Relaxed crystal structures

TiCr2Ni9 (P4/mmm), relaxed in PBEsol:
{"group": "P4/mmm", "cell": {"a": 3.519, "c": 10.555}, "sites": [["Ti", "1a", 0, 0, 0], ["Cr", "2g", 0, 0, 0.3367], ["Ni", "1c", 0.5, 0.5, 0], ["Ni", "2e", 0, 0.5, 0.5], ["Ni", "2h", 0.5, 0.5, 0.3346], ["Ni", "4i", 0, 0.5, 0.1703]]}

TiCr2Ni9 (I4/mmm), relaxed in r2SCAN:
{"group": "I4/mmm", "cell": {"a": 3.52, "c": 21.488}, "sites": [["Ti", "2a", 0, 0, 0], ["Cr", "4e", 0, 0, 0.3327], ["Ni", "2b", 0, 0, 0.5], ["Ni", "4e", 0, 0, 0.168], ["Ni", "4d", 0, 0.5, 0.25], ["Ni", "8g", 0, 0.5, 0.0849]]}
